Relaxed surfaces of Sr7Sn10As12 (C2/m)

Miller indices refer to the conventional cell with roughly a = 52.2 Å, b = 4.2 Å, c = 7.3 Å, beta = 93.1°. A slab's termination, or an adsorbate's site, needn't be the most stable one. Unless it was free, the lattice is the bulk crystal's, which may come from another functional.

A (10 0 -1) slab (36 As, 30 Sn and 21 Sr atoms), relaxed in r2SCAN+rVV10 with the first 51 atoms held:
87
Lattice="4.2487 0 0 2.1243 43.8831 0 0 0 31.7586" pbc="T T F"
As 2.124 27.245 12.024
Sn 2.124 18.311 12.057
As 4.249 20.094 12.436
As 4.249 11.235 12.798
Sr 2.124 36.802 12.778
Sn 4.249 2.204 12.912
Sn 2.124 13.021 13.157
As 2.124 3.99 13.271
Sr 2.124 22.306 13.291
As 4.249 39.014 13.633
As 2.124 31.863 14.045
Sn 2.124 40.797 14.012
Sr 4.249 6.138 14.124
As 4.249 24.478 14.124
Sn 4.249 15.312 14.24
Sn 4.249 30.234 14.25
As 2.124 17.098 14.577
As 2.124 8.286 14.978
Sr 4.249 33.988 14.986
Sn 4.249 43.123 15.083
Sr 2.124 26.599 15.213
Sn 4.249 10.074 15.344
As 4.249 1.029 15.449
Sr 4.249 19.209 15.441
As 2.124 36.099 15.85
Sn 4.249 22.963 16.177
Sn 4.249 37.885 16.186
Sr 2.124 3.176 16.303
As 4.249 28.719 16.302
Sn 2.124 12.4 16.415
As 2.124 21.334 16.381
As 4.249 14.183 16.794
Sr 2.124 30.891 17.136
As 4.249 5.324 17.156
Sn 2.124 40.176 17.27
Sn 2.124 7.11 17.514
Sr 2.124 16.395 17.649
As 4.249 41.962 17.628
As 4.249 33.103 17.991
As 2.124 25.952 18.403
Sn 2.124 34.886 18.369
Sr 4.249 0.227 18.481
As 4.249 18.567 18.482
Sn 4.249 9.402 18.598
Sn 4.249 24.323 18.607
As 2.124 11.187 18.935
As 2.124 2.375 19.335
Sr 4.249 28.077 19.344
Sn 4.249 37.212 19.441
Sr 2.124 20.688 19.571
Sn 4.249 4.164 19.701
Sn 2.124 24.444 7.768
As 4.249 26.12 8.18
Sr 2.124 28.297 8.919
Sn 4.249 35.987 9.599
Sn 4.249 21.204 9.845
As 4.249 30.459 9.762
As 2.124 37.731 9.826
As 2.124 22.983 10.229
Sr 4.249 39.75 10.564
Sn 2.124 5.305 10.717
Sr 2.124 32.585 10.973
Sr 4.249 25.104 11.082
As 4.249 7.002 11.173
As 2.124 41.911 11.498
Sn 4.249 28.902 11.8
Sr 2.124 9.069 11.914
As 4.249 34.701 11.986
Sn 4.249 43.535 12.084
Sr 4.249 13.344 19.824
As 2.124 39.007 19.756
As 2.124 30.202 20.195
Sn 4.249 31.934 20.547
As 2.124 15.423 20.592
As 4.249 22.801 20.684
Sr 4.249 41.21 20.709
Sn 4.249 17.151 20.782
Sn 2.124 34.5 21.373
Sr 2.124 24.958 21.522
As 2.124 43.344 21.463
Sn 2.124 1.23 21.901
As 4.249 36.138 21.958
As 4.249 27.114 22.257
Sn 2.124 28.785 22.729
Sr 2.124 38.319 22.859
As 4.249 40.346 23.628
Sn 2.124 42.072 24.046
